Relaxed structures: R-3c Ga2O3(0001) on P-3m1 MgO2H2(0001)

3 cells of Ga2O3(0001) on 7 of MgO2H2(0001), with [10-10] along [5-4-10]; the film is strained by −4.4% and −4.4% in the plane and +3.5% along its normal. The learned potential PET-MAD placed the film on the substrate, for up to three pairs of terminations. DFT then relaxed up to 6 Å on each side of the interface, with the rest of the substrate held and the rest of the film rigid, and the same atoms of each slab alone.

The interface (48 Ga, 56 H, 28 Mg and 128 O atoms), relaxed in r2SCAN+rVV10:
260
Lattice="-1.5599 8.1053 0 -6.2395 -5.4035 0 0 0 50.4" pbc="T T F"
H -6.228 -1.811 7.291
H -3.109 -1.811 7.291
H -4.668 0.891 7.291
H -1.549 0.891 7.291
H -6.228 3.593 7.291
H -3.109 3.593 7.291
H -1.549 6.295 7.291
O -6.234 -1.805 8.246
O -3.115 -1.805 8.246
O -4.675 0.896 8.246
O -1.555 0.896 8.246
O -6.234 3.598 8.246
O -3.115 3.598 8.246
O -1.555 6.3 8.246
Mg -4.675 -2.706 9.27
Mg -6.235 -0.004 9.27
Mg -3.115 -0.004 9.27
Mg -7.795 2.698 9.27
Mg -4.675 2.698 9.27
Mg -1.555 2.698 9.27
Mg -3.115 5.399 9.27
O -6.233 -3.607 10.316
O -4.673 -0.906 10.316
O -1.553 -0.906 10.316
O -6.233 1.796 10.316
O -3.113 1.796 10.316
O -4.673 4.498 10.316
O -1.553 4.498 10.316
H -6.237 -3.605 11.275
H -4.678 -0.904 11.275
H -1.558 -0.904 11.275
H -6.237 1.798 11.275
H -3.118 1.798 11.275
H -4.678 4.5 11.275
H -1.558 4.5 11.275
H -6.239 -1.801 11.896
H -3.12 -1.801 11.896
H -4.68 0.901 11.896
H -1.56 0.901 11.896
H -6.239 3.602 11.896
H -3.12 3.602 11.896
H -1.56 6.304 11.896
O -6.239 -1.801 12.861
O -3.12 -1.801 12.861
O -4.68 0.901 12.861
O -1.56 0.901 12.861
O -6.239 3.602 12.861
O -3.12 3.602 12.861
O -1.56 6.304 12.861
Mg -4.68 -2.702 13.899
Mg -6.239 0 13.899
Mg -3.12 0 13.899
Mg 0 0 13.899
Mg -4.68 2.702 13.899
Mg -1.56 2.702 13.899
Mg -3.12 5.404 13.899
O -6.239 -3.602 14.936
O -4.68 -0.901 14.936
O -1.56 -0.901 14.936
O -6.239 1.801 14.936
O -3.12 1.801 14.936
O -4.68 4.503 14.936
O -1.56 4.503 14.936
H -6.239 -3.602 15.901
H -4.68 -0.901 15.901
H -1.56 -0.901 15.901
H -6.239 1.801 15.901
H -3.12 1.801 15.901
H -4.68 4.503 15.901
H -1.56 4.503 15.901
H -6.239 -1.801 16.47
H -3.12 -1.801 16.47
H -4.68 0.901 16.47
H -1.56 0.901 16.47
H -6.239 3.602 16.47
H -3.12 3.602 16.47
H -1.56 6.304 16.47
O -6.239 -1.801 17.434
O -3.12 -1.801 17.434
O -4.68 0.901 17.434
O -1.56 0.901 17.434
O -6.239 3.602 17.434
O -3.12 3.602 17.434
O -1.56 6.304 17.434
Mg -4.68 -2.702 18.472
Mg -6.239 0 18.472
Mg -3.12 0 18.472
Mg 0 0 18.472
Mg -4.68 2.702 18.472
Mg -1.56 2.702 18.472
Mg -3.12 5.404 18.472
O -6.239 -3.602 19.51
O -4.68 -0.901 19.51
O -1.56 -0.901 19.51
O -6.239 1.801 19.51
O -3.12 1.801 19.51
O -4.68 4.503 19.51
O -1.56 4.503 19.51
H -6.279 -3.597 20.471
H -4.665 -0.932 20.471
H -1.563 -0.899 20.471
H -6.203 1.751 20.469
H -3.094 1.862 20.469
H -4.745 4.498 20.469
H -1.54 4.537 20.471
H -6.243 -1.796 20.977
H -3.086 -1.85 21.112
H -4.597 0.884 21.114
H -1.629 0.897 21.111
H -6.307 3.544 21.113
H -3.146 3.693 21.113
H -1.538 6.371 21.111
O -6.244 -1.795 21.937
O -3.122 -1.837 22.071
O -4.668 0.913 22.072
O -1.602 0.926 22.071
O -6.247 3.592 22.072
O -3.137 3.619 22.072
O -1.529 6.333 22.071
Mg -4.733 -2.686 23.049
Mg -6.228 -0.041 23.049
Mg -4.684 2.709 22.998
Mg -1.531 2.746 23.049
Mg -3.119 -0.042 23.166
Mg -0.049 0.026 23.165
Mg -3.085 5.439 23.166
O -6.272 -3.559 24.088
O -4.702 -0.936 24.089
O -1.565 -0.894 24.108
O -1.519 4.515 24.088
O -6.253 1.796 24.273
O -3.11 1.807 24.273
O -4.691 4.523 24.272
H -6.037 -3.387 25.027
H -4.971 -0.816 25.028
H -3.801 1.65 24.973
H -6.043 2.474 24.973
H -4.213 4.005 24.976
H -1.488 4.225 25.028
H -1.565 -0.893 25.08
Ga -3.618 -2.691 26.138
Ga -6.781 0.937 26.139
Ga -2.103 1.786 26.139
O -5.328 -2.969 26.572
O -3.036 -1.09 26.622
O -5.686 -0.406 26.572
O -1.006 0.482 26.622
O -1.487 3.407 26.572
O -2.219 6.044 26.622
O -3.791 1.542 26.692
O -6.149 2.522 26.692
O -4.122 4.074 26.692
Ga -5.735 -4.478 27.641
Ga -4.175 -0.003 27.641
Ga -2.591 4.514 27.641
Ga -6.247 -1.79 27.882
Ga -1.567 -0.89 27.93
Ga -4.687 2.713 27.983
O -4.678 -1.392 28.933
O -0.448 2.056 28.933
O -1.137 4.773 28.933
O -2.713 0.266 28.968
O -5.13 1.13 28.98
O -3.095 3.121 28.98
O -5.837 3.887 28.981
O -3.556 5.646 28.968
O -1.554 7.63 28.968
Ga -3.646 -2.677 29.858
Ga -6.78 0.906 29.858
Ga -2.076 1.804 29.858
Ga -5.718 -4.492 30.391
Ga -4.172 0.02 30.391
Ga -2.613 4.506 30.391
O -5.078 -2.963 31.272
O -3.177 -1.31 31.272
O -5.816 -0.191 31.273
O -1.127 0.714 31.272
O -3.514 1.536 31.28
O -6.293 2.284 31.28
O -1.609 3.187 31.272
O -4.255 4.317 31.28
O -1.959 6.033 31.272
Ga -6.247 -1.79 32.167
Ga -1.568 -0.89 32.167
Ga -4.688 2.713 32.167
Ga -3.647 -2.691 32.688
Ga -6.767 0.911 32.688
Ga -2.087 1.812 32.688
O -4.818 -1.516 33.585
O -2.522 0.211 33.585
O -5.163 1.338 33.586
O -0.484 2.238 33.586
O -3.258 2.987 33.585
O -5.641 3.814 33.585
O -0.962 4.714 33.585
O -3.604 5.841 33.586
O -1.698 7.49 33.585
Ga -5.728 -4.492 34.484
Ga -4.168 0.011 34.484
Ga -2.608 4.514 34.484
Ga -6.247 -1.79 35.003
Ga -1.568 -0.889 35.003
Ga -4.687 2.713 35.003
O -5.253 -3.115 35.902
O -3.213 -1.089 35.902
O -5.598 -0.265 35.901
O -0.918 0.636 35.901
O -3.693 1.388 35.902
O -6.332 2.513 35.902
O -1.653 3.414 35.902
O -4.038 4.238 35.901
O -2.133 5.891 35.902
Ga -3.648 -2.691 36.798
Ga -6.767 0.911 36.798
Ga -2.088 1.812 36.798
Ga -5.727 -4.492 37.32
Ga -4.167 0.011 37.32
Ga -2.607 4.514 37.32
O -4.601 -1.59 38.216
O -2.564 0.437 38.217
O -5.338 1.186 38.217
O -0.658 2.087 38.217
O -3.042 2.913 38.216
O -5.684 4.039 38.217
O -1.004 4.94 38.217
O -3.778 5.689 38.217
O -1.482 7.416 38.216
Ga -6.248 -1.79 39.115
Ga -1.568 -0.889 39.115
Ga -4.688 2.713 39.115
Ga -3.647 -2.69 39.63
Ga -6.767 0.912 39.63
Ga -2.088 1.813 39.63
O -5.287 -2.92 40.537
O -3.025 -1.157 40.537
O -5.75 -0.394 40.536
O -1.071 0.506 40.536
O -3.727 1.583 40.537
O -6.145 2.446 40.537
O -1.465 3.346 40.537
O -4.191 4.108 40.536
O -2.167 6.085 40.537
Ga -5.727 -4.493 41.58
Ga -4.168 0.01 41.58
Ga -2.608 4.513 41.58
Ga -6.246 -1.79 41.885
Ga -1.566 -0.89 41.885
Ga -4.686 2.713 41.885
O -6.619 -3.322 42.873
O -4.734 -1.347 42.874
O -2.708 0.196 42.875
O -5.059 1.181 42.873
O -3.174 3.156 42.874
O -5.827 3.799 42.875
O -1.148 4.699 42.875
O -3.5 5.684 42.873
O -1.614 7.659 42.874
Ga -3.648 -2.693 43.117
Ga -6.767 0.909 43.117
Ga -2.088 1.81 43.117

The strained slab of R-3c Ga2O3(0001) alone (48 Ga and 72 O atoms), relaxed in r2SCAN+rVV10:
120
Lattice="-1.5599 8.1053 0 -6.2395 -5.4035 0 0 0 30.24" pbc="T T F"
Ga -3.649 -2.688 6.779
Ga -6.769 0.914 6.779
Ga -2.089 1.815 6.779
O -5.36 -2.961 6.995
O -3.03 -1.071 6.995
O -5.678 -0.432 6.995
O -0.999 0.469 6.995
O -3.8 1.542 6.995
O -6.149 2.531 6.995
O -1.47 3.432 6.995
O -4.119 4.071 6.995
O -2.24 6.045 6.995
Ga -5.729 -4.49 7.989
Ga -4.169 0.013 7.989
Ga -2.61 4.516 7.989
Ga -6.249 -1.788 8.29
Ga -1.57 -0.887 8.29
Ga -4.689 2.715 8.29
O -4.667 -1.386 9.329
O -2.709 0.282 9.329
O -5.133 1.143 9.329
O -0.453 2.044 9.329
O -3.107 3.117 9.329
O -5.829 3.884 9.329
O -1.149 4.785 9.329
O -3.573 5.646 9.329
O -1.547 7.62 9.329
Ga -3.65 -2.689 10.245
Ga -6.769 0.914 10.245
Ga -2.09 1.814 10.245
Ga -5.729 -4.49 10.748
Ga -4.17 0.013 10.748
Ga -2.61 4.516 10.748
O -5.081 -2.968 11.648
O -3.177 -1.309 11.648
O -5.811 -0.186 11.649
O -1.132 0.715 11.649
O -3.521 1.535 11.648
O -6.296 2.293 11.648
O -1.617 3.194 11.648
O -4.252 4.317 11.648
O -1.962 6.038 11.648
Ga -6.25 -1.788 12.54
Ga -1.57 -0.887 12.54
Ga -4.69 2.715 12.54
Ga -3.649 -2.689 13.061
Ga -6.769 0.914 13.061
Ga -2.09 1.814 13.061
O -4.82 -1.513 13.958
O -2.524 0.214 13.958
O -5.166 1.34 13.959
O -0.486 2.241 13.959
O -3.26 2.99 13.958
O -5.644 3.816 13.958
O -0.964 4.717 13.958
O -3.606 5.843 13.959
O -1.7 7.493 13.958
Ga -5.73 -4.489 14.857
Ga -4.17 0.014 14.857
Ga -2.611 4.517 14.857
Ga -6.25 -1.787 15.376
Ga -1.57 -0.886 15.376
Ga -4.69 2.716 15.376
O -5.255 -3.112 16.275
O -3.215 -1.087 16.275
O -5.6 -0.262 16.274
O -0.92 0.638 16.274
O -3.695 1.39 16.275
O -6.335 2.516 16.275
O -1.655 3.416 16.275
O -4.04 4.241 16.274
O -2.135 5.893 16.275
Ga -3.65 -2.688 17.171
Ga -6.77 0.914 17.171
Ga -2.09 1.815 17.171
Ga -5.729 -4.49 17.693
Ga -4.169 0.013 17.693
Ga -2.61 4.516 17.693
O -4.604 -1.587 18.589
O -2.566 0.44 18.59
O -5.34 1.189 18.59
O -0.66 2.089 18.59
O -3.044 2.916 18.589
O -5.686 4.042 18.59
O -1.006 4.943 18.59
O -3.78 5.692 18.59
O -1.484 7.419 18.589
Ga -6.25 -1.788 19.488
Ga -1.571 -0.887 19.488
Ga -4.691 2.715 19.488
Ga -3.65 -2.687 20.003
Ga -6.77 0.915 20.003
Ga -2.09 1.816 20.003
O -5.289 -2.918 20.91
O -3.027 -1.154 20.91
O -5.753 -0.392 20.909
O -1.073 0.509 20.909
O -3.729 1.585 20.91
O -6.147 2.449 20.91
O -1.467 3.349 20.91
O -4.193 4.111 20.909
O -2.17 6.088 20.91
Ga -5.73 -4.49 21.953
Ga -4.17 0.012 21.953
Ga -2.61 4.515 21.953
Ga -6.248 -1.788 22.258
Ga -1.569 -0.887 22.258
Ga -4.688 2.715 22.258
O -6.622 -3.319 23.246
O -4.737 -1.344 23.247
O -2.71 0.199 23.248
O -5.062 1.184 23.246
O -3.177 3.159 23.247
O -5.83 3.801 23.248
O -1.15 4.702 23.248
O -3.502 5.687 23.246
O -1.617 7.662 23.247
Ga -3.65 -2.69 23.49
Ga -6.77 0.912 23.49
Ga -2.09 1.812 23.49
